Relaxed structures from a DFT study of these cases:
- N on Si's site near the interface of pseudomorphic Si0.75Ge0.25 on Si(001)
- N on Si's site with added H near the interface of pseudomorphic Si0.75Ge0.25 on Si(001)

They can include metastable forms and reference structures, such as a clean host or a free molecule. Learned potentials proposed many of the starting structures, and made any amorphous part.

A periodic cell (Ge30NSi209, net moment 1 μB), relaxed in HSE06:
240
Lattice="12.174 0 0 0 12.174 0 0 0 32.9198" pbc="T T T"
Si 7.913 0.599 0.675
Si 11.563 1.855 0.68
Si 3.038 3.031 0.7
Si 6.679 4.288 0.677
Ge 10.343 5.474 0.705
Si 1.83 6.683 0.699
Si 5.469 7.927 0.693
Ge 9.12 9.136 0.704
Ge 0.63 10.309 0.68
Si 4.269 11.566 0.704
Si 6.107 6.111 2.046
Ge 0.012 0.027 2.082
Si 3.659 1.216 2.074
Ge 7.31 2.444 2.077
Si 10.97 3.632 2.101
Si 2.406 4.849 2.054
Si 9.752 7.31 2.115
Si 1.231 8.478 2.103
Si 4.856 9.739 2.08
Si 8.469 10.98 2.082
Ge 4.25 5.498 3.436
Si 7.911 6.71 3.435
Si 1.865 0.612 3.467
Si 5.469 1.796 3.461
Si 9.165 3.028 3.477
Si 0.603 4.276 3.459
Si 11.582 7.893 3.476
Si 3.04 9.137 3.465
Si 6.668 10.353 3.46
Ge 10.304 11.569 3.498
Si 6.088 0.004 4.843
Si 3.611 7.321 4.845
Si 7.294 8.516 4.792
Si 10.974 9.708 4.832
Si 2.468 10.976 4.827
Si 9.72 1.245 4.902
Ge 1.209 2.436 4.876
Ge 4.869 3.626 4.882
Ge 8.533 4.879 4.858
Si 0.005 6.077 4.861
Si 7.885 0.642 6.233
Si 1.823 6.682 6.234
Ge 5.48 7.883 6.216
Ge 9.134 9.078 6.21
Ge 0.621 10.37 6.231
Si 4.262 11.619 6.21
Si 11.533 1.826 6.285
Si 3.03 3.05 6.297
Si 6.708 4.251 6.275
Si 10.384 5.463 6.262
Si 3.658 1.226 7.636
Si 7.303 2.439 7.637
Si 2.429 4.878 7.639
Si 6.077 6.049 7.642
Si 9.72 7.245 7.632
Si 1.21 8.498 7.594
Ge 4.885 9.79 7.614
Ge 8.54 10.976 7.628
Si 0.003 0.029 7.661
Si 10.956 3.651 7.657
Si 1.838 0.629 9.013
Si 5.477 1.856 9.003
Si 9.122 3.032 9.02
Si 0.614 4.265 9.019
Si 4.26 5.44 9.013
Si 7.901 6.647 8.992
Ge 11.555 7.915 9.018
Ge 3.007 9.143 9.018
Si 6.713 10.36 9.025
Si 10.377 11.577 9.043
Ge 6.122 0.033 10.409
Si 9.732 1.213 10.391
Si 1.255 2.454 10.382
Si 4.864 3.64 10.414
Si 8.476 4.846 10.381
Si 0.025 6.075 10.404
Ge 3.66 7.268 10.433
Ge 7.314 8.502 10.401
Si 10.954 9.763 10.431
Si 2.384 10.984 10.401
Si 7.957 0.641 11.825
Ge 11.592 1.795 11.77
Si 3.042 3.043 11.795
Si 6.678 4.264 11.791
Ge 10.316 5.513 11.757
Si 1.807 6.669 11.817
Si 5.5 7.871 11.829
Si 9.139 9.164 11.802
Si 0.61 10.338 11.792
Ge 4.23 11.569 11.802
Si 3.602 1.224 13.192
Si 7.33 2.473 13.171
Ge 10.954 3.662 13.2
Si 2.449 4.863 13.176
Si 6.082 6.068 13.209
Si 9.696 7.342 13.168
Si 1.239 8.521 13.151
Ge 4.895 9.702 13.237
Si 8.53 10.973 13.181
Si 0.012 12.128 13.188
Si 0.65 4.252 14.543
Ge 11.554 7.947 14.542
Si 10.353 11.559 14.54
Si 1.817 0.539 14.57
Ge 5.476 1.831 14.554
Si 9.103 3.108 14.591
Si 4.238 5.491 14.582
Si 7.908 6.709 14.565
Si 3.015 9.098 14.59
Si 6.76 10.345 14.608
Ge 9.713 1.226 15.929
Ge 1.234 2.411 15.937
Si 4.88 3.688 15.948
Si 6.077 12.146 15.95
Si 8.544 4.939 15.98
Ge 0.027 6.065 15.953
Si 3.618 7.31 15.982
Si 7.353 8.506 15.979
Si 10.937 9.777 15.953
Si 2.399 10.893 15.974
Si 7.874 0.591 17.321
Si 11.556 1.828 17.326
Si 3.081 3.058 17.316
Si 6.712 4.284 17.301
Si 5.482 7.918 17.292
Si 4.236 11.546 17.294
Si 10.372 5.534 17.39
Si 1.796 6.734 17.403
Si 9.195 9.099 17.374
Si 0.56 10.291 17.371
Si 3.653 1.214 18.654
Si 7.304 2.44 18.655
Si 10.963 3.658 18.668
Si 2.466 4.882 18.671
Si 6.157 6.121 18.658
Si 4.796 9.713 18.654
Si 8.491 10.934 18.662
Si 12.156 12.168 18.66
Si 10.002 7.392 18.849
Si 0.958 8.444 18.848
Si 1.805 0.647 20.006
Si 5.479 1.826 20.013
Si 9.145 3.005 20.015
Si 0.59 4.376 20.002
Si 4.305 5.508 20.016
Si 8.024 6.72 20.017
N 11.565 7.914 20.006
Si 2.931 9.117 20.018
Si 6.651 10.317 20.011
Si 10.361 11.45 20
Si 12.088 6.353 21.166
Si 11.039 9.476 21.168
Si 9.758 1.146 21.355
Si 1.193 2.505 21.353
Si 4.872 3.661 21.364
Si 8.529 4.852 21.362
Si 3.647 7.326 21.367
Si 7.304 8.504 21.369
Si 2.425 10.981 21.363
Si 6.087 12.165 21.361
Si 10.377 5.546 22.634
Si 1.759 6.746 22.638
Si 9.194 9.084 22.64
Si 0.578 10.283 22.635
Si 7.921 0.59 22.712
Si 11.563 1.826 22.702
Si 3.032 3.061 22.708
Si 6.699 4.258 22.72
Si 5.476 7.914 22.725
Si 4.258 11.571 22.718
Si 10.971 3.693 24.016
Si 2.384 4.903 24.02
Si 8.569 10.925 24.026
Si 12.156 12.136 24.017
Si 3.644 1.228 24.065
Si 7.311 2.426 24.066
Si 6.079 6.084 24.076
Si 9.733 7.297 24.066
Si 1.22 8.531 24.065
Si 4.874 9.745 24.075
Si 1.81 0.586 25.397
Si 5.477 1.826 25.422
Si 9.143 3.068 25.398
Si 0.6 4.267 25.414
Si 4.226 5.489 25.4
Si 7.909 6.693 25.43
Si 11.563 7.914 25.421
Si 3.045 9.134 25.428
Si 6.726 10.336 25.403
Si 10.354 11.563 25.418
Si 9.747 1.232 26.765
Si 1.208 2.425 26.761
Si 4.851 3.659 26.766
Si 8.517 4.867 26.786
Si 12.168 6.088 26.787
Si 3.646 7.305 26.784
Si 7.309 8.521 26.788
Si 10.959 9.74 26.787
Si 2.435 10.959 26.784
Si 6.1 12.167 26.768
Si 7.917 0.618 28.132
Si 11.566 1.831 28.142
Si 3.036 3.037 28.131
Si 6.68 4.261 28.137
Si 10.342 5.476 28.149
Si 1.823 6.697 28.147
Si 5.477 7.91 28.14
Si 0.612 10.348 28.148
Si 4.269 11.564 28.137
Si 9.133 9.135 28.15
Si 0.005 0.004 29.505
Si 3.655 1.219 29.503
Si 7.293 2.434 29.503
Si 10.955 3.653 29.515
Si 2.433 4.865 29.501
Si 6.077 6.084 29.506
Si 9.733 7.303 29.508
Si 1.221 8.524 29.512
Si 4.872 9.735 29.5
Si 8.523 10.968 29.505
Si 1.831 0.609 30.871
Si 5.473 1.827 30.879
Si 9.12 3.04 30.869
Si 0.615 4.263 30.873
Si 4.253 5.477 30.876
Si 7.9 6.697 30.866
Si 11.563 7.908 30.862
Si 3.055 9.125 30.871
Si 6.692 10.354 30.865
Si 10.352 11.576 30.867
Si 9.74 1.221 32.243
Si 1.221 2.436 32.238
Si 4.856 3.653 32.247
Si 8.494 4.866 32.222
Si 0.02 6.096 32.232
Si 7.273 8.518 32.224
Si 10.952 9.737 32.206
Si 2.475 10.961 32.224
Si 6.085 12.172 32.242
Si 3.649 7.302 32.25

A periodic cell (Ge30HNSi209, charge -2), relaxed in r2SCAN:
241
Lattice="12.174 0 0 0 12.174 0 0 0 32.9198" pbc="T T T"
Si 7.902 0.596 0.684
Si 11.55 1.853 0.689
Si 3.026 3.028 0.709
Si 6.667 4.283 0.686
Ge 10.33 5.472 0.712
Si 1.815 6.68 0.708
Si 5.455 7.92 0.703
Ge 9.107 9.133 0.711
Ge 0.614 10.307 0.69
Si 4.255 11.561 0.714
Ge 0.008 0.027 2.089
Si 3.654 1.215 2.082
Ge 7.306 2.443 2.082
Si 10.965 3.633 2.106
Si 2.403 4.849 2.063
Si 6.101 6.107 2.054
Si 9.745 7.31 2.12
Si 1.225 8.479 2.11
Si 4.85 9.736 2.088
Si 8.467 10.979 2.087
Ge 4.247 5.499 3.442
Si 7.908 6.712 3.438
Si 1.863 0.612 3.471
Si 5.468 1.799 3.463
Si 9.163 3.031 3.478
Si 0.602 4.276 3.462
Si 11.578 7.896 3.479
Si 3.037 9.137 3.471
Si 6.669 10.354 3.462
Ge 10.304 11.569 3.499
Si 6.094 0.006 4.843
Si 3.618 7.324 4.847
Si 7.303 8.522 4.793
Si 10.981 9.714 4.833
Si 2.473 10.978 4.831
Si 9.729 1.248 4.897
Ge 1.218 2.438 4.874
Ge 4.876 3.629 4.88
Ge 8.538 4.882 4.855
Si 0.011 6.08 4.859
Si 7.898 0.646 6.228
Si 1.832 6.687 6.231
Ge 5.491 7.895 6.212
Ge 9.145 9.086 6.208
Ge 0.63 10.372 6.232
Si 4.271 11.622 6.21
Si 11.547 1.828 6.278
Si 3.042 3.054 6.292
Si 6.717 4.259 6.268
Si 10.391 5.469 6.256
Si 3.674 1.233 7.631
Si 7.321 2.448 7.626
Si 10.975 3.656 7.644
Si 2.447 4.885 7.633
Si 6.1 6.064 7.629
Si 9.741 7.256 7.623
Si 1.229 8.505 7.593
Ge 4.903 9.798 7.614
Ge 8.559 10.986 7.622
Si 0.019 0.034 7.657
Si 1.858 0.636 9.007
Si 5.499 1.868 8.991
Si 9.147 3.037 9.003
Si 0.632 4.272 9.008
Si 4.285 5.46 8.993
Si 7.927 6.659 8.979
Ge 11.575 7.923 9.01
Ge 3.028 9.152 9.013
Si 6.737 10.372 9.016
Si 10.395 11.585 9.037
Ge 6.157 0.052 10.395
Si 9.755 1.225 10.384
Si 1.275 2.462 10.371
Si 4.899 3.667 10.388
Si 8.519 4.855 10.359
Si 0.053 6.084 10.392
Ge 3.69 7.279 10.423
Ge 7.349 8.515 10.383
Si 10.98 9.771 10.421
Si 2.415 10.994 10.394
Ge 10.351 5.521 11.747
Si 7.986 0.656 11.825
Ge 11.613 1.808 11.765
Si 3.074 3.082 11.757
Si 6.731 4.269 11.761
Si 1.836 6.683 11.802
Si 5.542 7.882 11.804
Si 9.168 9.171 11.794
Si 0.637 10.353 11.78
Ge 4.27 11.588 11.781
Si 3.659 1.275 13.134
Si 1.275 8.535 13.133
Si 7.371 2.496 13.169
Ge 10.985 3.676 13.197
Si 2.471 4.878 13.167
Si 6.155 6.072 13.165
Si 9.737 7.349 13.156
Ge 4.955 9.719 13.202
Si 8.566 10.981 13.172
Si 0.039 12.142 13.178
Si 1.876 0.619 14.489
Ge 5.511 1.85 14.534
Si 4.32 5.478 14.508
Ge 11.591 7.961 14.528
Si 3.074 9.123 14.535
Si 10.383 11.56 14.543
Si 9.141 3.131 14.599
Si 0.666 4.279 14.551
Si 7.959 6.714 14.557
Si 6.807 10.346 14.606
Si 2.511 10.997 15.839
Ge 9.744 1.236 15.921
Ge 1.25 2.424 15.929
Si 4.898 3.696 15.934
Si 3.749 7.305 15.862
Si 6.127 12.168 15.924
Si 8.581 4.964 16.005
Ge 0.048 6.099 15.967
Si 7.432 8.509 15.986
Si 10.992 9.777 15.957
Si 1.965 6.717 17.239
Si 0.7 10.437 17.191
Si 7.909 0.605 17.311
Si 11.575 1.823 17.33
Si 3.085 3.081 17.314
Si 6.725 4.287 17.297
Si 5.542 7.928 17.268
Si 4.292 11.584 17.262
Si 9.265 9.088 17.427
Si 10.397 5.57 17.453
Si 1.464 8.637 18.453
Si 3.661 1.226 18.639
Si 6.08 6.095 18.65
Si 4.942 9.767 18.617
Si 7.302 2.436 18.652
Si 10.945 3.642 18.668
Si 2.423 4.907 18.661
Si 8.544 10.952 18.652
Si 0.018 12.15 18.651
Si 9.868 7.346 19.023
H 0.3 8.273 19.276
Si 1.809 0.673 20
Si 5.472 1.829 20.012
Si 9.133 2.973 20.025
Si 0.523 4.432 20.006
Si 4.247 5.5 20.017
Si 3.129 9.199 19.972
Si 6.728 10.34 20.013
Si 10.403 11.377 20.002
Si 7.876 6.658 20.056
N 10.943 7.698 20.465
Si 1.151 2.532 21.343
Si 11.863 6.335 21.274
Si 3.584 7.334 21.344
Si 10.861 9.346 21.268
Si 2.393 10.975 21.339
Si 9.749 1.091 21.353
Si 4.828 3.652 21.366
Si 8.467 4.801 21.393
Si 7.233 8.489 21.395
Si 6.062 12.158 21.362
Si 1.666 6.761 22.61
Si 0.527 10.216 22.6
Si 7.891 0.579 22.721
Si 11.535 1.804 22.702
Si 2.987 3.059 22.71
Si 6.638 4.234 22.745
Si 5.396 7.905 22.738
Si 4.217 11.564 22.717
Si 10.267 5.45 22.75
Si 9.058 9.082 22.752
Si 2.329 4.911 24.001
Si 12.119 12.091 23.991
Si 3.601 1.219 24.065
Si 7.265 2.405 24.084
Si 10.913 3.618 24.077
Si 6.029 6.077 24.086
Si 9.665 7.268 24.118
Si 1.179 8.517 24.084
Si 4.82 9.741 24.089
Si 8.485 10.935 24.089
Si 1.768 0.56 25.389
Si 5.43 1.809 25.435
Si 9.086 3.027 25.444
Si 0.564 4.253 25.42
Si 4.171 5.482 25.401
Si 11.519 7.897 25.438
Si 3.001 9.125 25.447
Si 6.654 10.332 25.446
Si 10.321 11.549 25.425
Si 7.845 6.674 25.471
Si 9.711 1.2 26.796
Si 1.175 2.406 26.758
Si 4.81 3.651 26.769
Si 8.473 4.846 26.813
Si 12.133 6.071 26.798
Si 3.609 7.294 26.796
Si 7.26 8.512 26.817
Si 10.923 9.727 26.799
Si 2.395 10.95 26.797
Si 6.046 12.162 26.802
Si 3.001 3.02 28.136
Si 7.879 0.596 28.155
Si 11.537 1.822 28.152
Si 6.637 4.245 28.154
Si 10.308 5.463 28.162
Si 1.788 6.685 28.158
Si 5.435 7.898 28.164
Si 9.097 9.125 28.165
Si 0.576 10.34 28.16
Si 4.222 11.555 28.163
Si 3.624 1.214 29.521
Si 7.265 2.423 29.518
Si 10.93 3.643 29.526
Si 2.404 4.853 29.508
Si 6.048 6.072 29.522
Si 9.706 7.293 29.52
Si 1.192 8.515 29.522
Si 4.838 9.727 29.52
Si 8.493 10.954 29.526
Si 12.152 12.172 29.518
Si 1.805 0.604 30.887
Si 5.449 1.818 30.894
Si 9.097 3.034 30.88
Si 0.591 4.256 30.884
Si 4.226 5.465 30.888
Si 7.877 6.688 30.877
Si 11.539 7.902 30.875
Si 3.024 9.117 30.888
Si 6.665 10.342 30.883
Si 10.328 11.571 30.879
Si 8.479 4.861 32.232
Si 0.004 6.091 32.241
Si 7.257 8.509 32.237
Si 10.937 9.733 32.215
Si 2.455 10.957 32.237
Si 9.725 1.217 32.253
Si 1.204 2.433 32.25
Si 4.841 3.646 32.258
Si 3.63 7.294 32.26
Si 6.068 12.165 32.255

A periodic cell (Ge30HNSi209, charge -1, net moment 1 μB), relaxed in r2SCAN:
241
Lattice="12.174 0 0 0 12.174 0 0 0 32.9198" pbc="T T T"
Si 7.9 0.596 0.685
Si 11.548 1.852 0.69
Si 3.025 3.028 0.709
Si 6.667 4.283 0.687
Ge 10.33 5.471 0.712
Si 1.815 6.68 0.708
Si 5.454 7.92 0.703
Ge 9.106 9.132 0.711
Ge 0.613 10.307 0.691
Si 4.254 11.561 0.714
Ge 0.007 0.027 2.089
Si 3.654 1.215 2.082
Ge 7.305 2.443 2.083
Si 10.964 3.633 2.106
Si 2.402 4.85 2.063
Si 6.1 6.107 2.055
Si 9.745 7.31 2.119
Si 1.224 8.48 2.109
Si 4.85 9.736 2.087
Si 8.467 10.979 2.087
Ge 4.247 5.498 3.442
Si 7.908 6.712 3.438
Si 1.862 0.611 3.471
Si 5.467 1.798 3.464
Si 9.162 3.03 3.478
Si 0.602 4.275 3.462
Si 11.578 7.896 3.478
Si 3.036 9.137 3.47
Si 6.668 10.354 3.462
Ge 10.304 11.569 3.499
Si 6.094 0.006 4.844
Si 3.618 7.324 4.847
Si 7.302 8.522 4.793
Si 10.98 9.714 4.833
Si 2.472 10.977 4.831
Si 9.728 1.247 4.898
Ge 1.218 2.438 4.874
Ge 4.876 3.629 4.881
Ge 8.539 4.882 4.855
Si 0.011 6.081 4.859
Si 7.897 0.646 6.228
Si 1.832 6.687 6.232
Ge 5.49 7.895 6.212
Ge 9.145 9.086 6.208
Ge 0.629 10.371 6.232
Si 4.27 11.621 6.21
Si 11.547 1.827 6.277
Si 3.041 3.054 6.292
Si 6.717 4.259 6.267
Si 10.392 5.469 6.255
Si 3.674 1.233 7.632
Si 7.321 2.448 7.627
Si 10.976 3.656 7.643
Si 2.447 4.884 7.633
Si 6.1 6.064 7.629
Si 9.742 7.256 7.622
Si 1.228 8.505 7.593
Ge 4.903 9.797 7.614
Ge 8.558 10.985 7.621
Si 0.019 0.033 7.656
Si 1.857 0.635 9.007
Si 5.498 1.867 8.992
Si 9.148 3.037 9.003
Si 0.632 4.271 9.009
Si 4.285 5.459 8.994
Si 7.928 6.658 8.979
Ge 11.575 7.922 9.01
Ge 3.028 9.151 9.013
Si 6.737 10.371 9.016
Si 10.394 11.584 9.036
Ge 6.157 0.05 10.396
Si 9.755 1.224 10.384
Si 1.274 2.462 10.372
Si 4.898 3.666 10.389
Si 8.521 4.855 10.357
Si 0.053 6.084 10.392
Ge 3.691 7.279 10.423
Ge 7.349 8.515 10.382
Si 10.98 9.77 10.421
Si 2.416 10.993 10.394
Ge 10.351 5.52 11.747
Si 7.986 0.655 11.825
Ge 11.612 1.808 11.765
Si 3.073 3.08 11.758
Si 6.732 4.268 11.758
Si 1.837 6.682 11.802
Si 5.542 7.882 11.803
Si 9.168 9.17 11.793
Si 0.637 10.353 11.78
Ge 4.271 11.587 11.782
Si 3.658 1.273 13.135
Si 1.275 8.535 13.133
Si 7.371 2.496 13.168
Ge 10.985 3.677 13.196
Si 2.472 4.877 13.167
Si 6.157 6.071 13.162
Si 9.738 7.349 13.156
Ge 4.955 9.718 13.202
Si 8.567 10.98 13.172
Si 0.039 12.142 13.178
Si 1.875 0.618 14.491
Ge 5.511 1.849 14.535
Si 4.323 5.476 14.504
Ge 11.592 7.96 14.528
Si 3.075 9.122 14.534
Si 10.383 11.559 14.543
Si 9.141 3.13 14.6
Si 0.666 4.278 14.551
Si 7.959 6.714 14.556
Si 6.807 10.346 14.606
Si 2.51 10.994 15.842
Ge 9.745 1.236 15.921
Ge 1.25 2.424 15.93
Si 4.899 3.696 15.934
Si 3.753 7.303 15.857
Si 6.127 12.169 15.924
Si 8.582 4.964 16.004
Ge 0.05 6.099 15.966
Si 7.433 8.508 15.986
Si 10.993 9.776 15.957
Si 1.971 6.714 17.233
Si 0.699 10.432 17.194
Si 7.909 0.605 17.311
Si 11.575 1.822 17.329
Si 3.085 3.081 17.314
Si 6.725 4.287 17.297
Si 5.542 7.928 17.266
Si 4.292 11.583 17.263
Si 9.266 9.088 17.427
Si 10.399 5.57 17.451
Si 1.466 8.63 18.451
Si 3.662 1.227 18.64
Si 6.081 6.096 18.649
Si 4.942 9.767 18.616
Si 7.302 2.437 18.652
Si 10.946 3.642 18.668
Si 2.425 4.908 18.66
Si 8.544 10.953 18.653
Si 0.018 12.149 18.651
Si 9.87 7.346 19.024
H 0.306 8.246 19.272
Si 1.809 0.673 20
Si 5.473 1.829 20.012
Si 9.133 2.974 20.025
Si 0.525 4.433 20.005
Si 4.247 5.5 20.017
Si 3.128 9.197 19.97
Si 6.728 10.34 20.013
Si 10.402 11.38 20.003
Si 7.876 6.66 20.056
N 10.941 7.701 20.468
Si 1.153 2.533 21.343
Si 11.862 6.337 21.274
Si 3.586 7.335 21.344
Si 10.861 9.349 21.27
Si 2.394 10.974 21.338
Si 9.748 1.093 21.353
Si 4.829 3.653 21.366
Si 8.467 4.802 21.392
Si 7.234 8.49 21.395
Si 6.063 12.159 21.362
Si 1.666 6.764 22.61
Si 0.529 10.217 22.601
Si 7.891 0.579 22.721
Si 11.536 1.805 22.702
Si 2.988 3.059 22.71
Si 6.638 4.234 22.744
Si 5.397 7.906 22.738
Si 4.217 11.564 22.716
Si 10.267 5.452 22.751
Si 9.058 9.083 22.754
Si 2.328 4.913 24
Si 12.119 12.093 23.991
Si 3.602 1.219 24.065
Si 7.266 2.406 24.084
Si 10.914 3.619 24.078
Si 6.029 6.077 24.086
Si 9.665 7.269 24.119
Si 1.179 8.519 24.084
Si 4.82 9.742 24.089
Si 8.484 10.937 24.091
Si 1.767 0.561 25.389
Si 5.43 1.81 25.434
Si 9.086 3.027 25.444
Si 0.564 4.254 25.421
Si 4.17 5.484 25.399
Si 11.519 7.898 25.439
Si 3.001 9.126 25.447
Si 6.653 10.333 25.447
Si 10.321 11.549 25.425
Si 7.845 6.675 25.471
Si 9.711 1.201 26.796
Si 1.175 2.407 26.759
Si 4.809 3.652 26.768
Si 8.474 4.847 26.812
Si 12.133 6.073 26.799
Si 3.609 7.296 26.796
Si 7.26 8.513 26.816
Si 10.923 9.728 26.8
Si 2.395 10.952 26.797
Si 6.045 12.163 26.802
Si 3.001 3.021 28.137
Si 7.878 0.597 28.156
Si 11.537 1.822 28.152
Si 6.636 4.246 28.153
Si 10.308 5.464 28.162
Si 1.788 6.686 28.158
Si 5.434 7.899 28.164
Si 9.097 9.126 28.165
Si 0.576 10.34 28.161
Si 4.221 11.556 28.164
Si 3.623 1.215 29.522
Si 7.264 2.424 29.517
Si 10.93 3.644 29.527
Si 2.404 4.854 29.509
Si 6.047 6.073 29.522
Si 9.706 7.294 29.52
Si 1.192 8.516 29.523
Si 4.838 9.728 29.52
Si 8.492 10.954 29.527
Si 12.152 12.172 29.519
Si 1.803 0.604 30.888
Si 5.448 1.818 30.894
Si 9.096 3.034 30.88
Si 0.591 4.256 30.884
Si 4.225 5.465 30.888
Si 7.876 6.689 30.877
Si 11.538 7.902 30.875
Si 3.024 9.118 30.888
Si 6.664 10.342 30.883
Si 10.327 11.571 30.88
Si 8.479 4.861 32.233
Si 0.003 6.092 32.241
Si 7.257 8.51 32.238
Si 10.936 9.734 32.217
Si 2.454 10.957 32.238
Si 9.723 1.217 32.253
Si 1.203 2.434 32.251
Si 4.84 3.647 32.259
Si 3.63 7.295 32.26
Si 6.068 12.165 32.255
